Relaxed surfaces of Lu2Ge2O7 (Fd-3m)

Miller indices refer to the conventional cell with roughly a = 9.8 Å. A slab's termination, or an adsorbate's site, needn't be the most stable one. Unless it was free, the lattice is the bulk crystal's, which may come from another functional.

A (110) slab (12 Ge, 12 Lu and 42 O atoms), relaxed in r2SCAN:
66
Lattice="6.94 0 0 0 9.8146 0 0 0 26.2992" pbc="T T F"
O 0.251 3.584 7.7
O 3.219 3.584 7.7
Lu 5.205 2.286 7.997
Ge 1.735 2.564 8.135
O 0.356 1.182 8.286
O 3.114 1.182 8.286
O 5.205 0.531 9.401
O 5.205 3.504 9.647
Lu 0 4.905 9.607
Lu 3.47 4.905 9.607
O 1.735 6.067 9.606
O 5.205 6.344 9.615
Ge 0.087 0.148 9.769
Ge 3.383 0.148 9.769
O 1.735 3.213 9.81
O 1.735 9.142 9.756
O 3.813 8.579 10.947
O 6.597 8.579 10.947
O 0.262 1.291 11.157
O 3.208 1.291 11.157
Ge 5.205 7.293 11.244
Lu 1.735 7.363 11.26
Ge 1.735 2.537 11.507
Lu 5.205 2.63 11.542
O 3.768 6.202 11.737
O 6.642 6.202 11.737
O 0.308 3.741 11.775
O 3.162 3.741 11.775
O 5.205 1.239 13.15
O 1.735 1.719 13.15
O 5.205 4.246 13.15
Ge 0.026 5.026 13.15
Ge 3.444 5.026 13.15
O 1.735 5.721 13.15
O 5.205 8.175 13.15
O 1.735 8.569 13.15
Lu 3.53 9.708 13.15
Lu 6.88 9.708 13.15
O 0.308 3.741 14.524
O 3.162 3.741 14.524
O 3.768 6.202 14.562
O 6.642 6.202 14.562
Ge 1.735 2.537 14.792
Lu 5.205 2.63 14.757
Lu 1.735 7.363 15.039
O 0.262 1.291 15.142
O 3.208 1.291 15.142
Ge 5.205 7.293 15.055
O 3.813 8.579 15.352
O 6.597 8.579 15.352
Ge 0.087 0.148 16.53
Ge 3.383 0.148 16.53
O 1.735 3.213 16.489
O 1.735 9.142 16.543
O 5.205 3.504 16.652
Lu 0 4.905 16.692
Lu 3.47 4.905 16.692
O 1.735 6.067 16.693
O 5.205 6.344 16.684
O 5.205 0.531 16.899
O 0.356 1.182 18.013
O 3.114 1.182 18.013
Ge 1.735 2.564 18.164
Lu 5.205 2.286 18.303
O 0.251 3.584 18.599
O 3.219 3.584 18.599
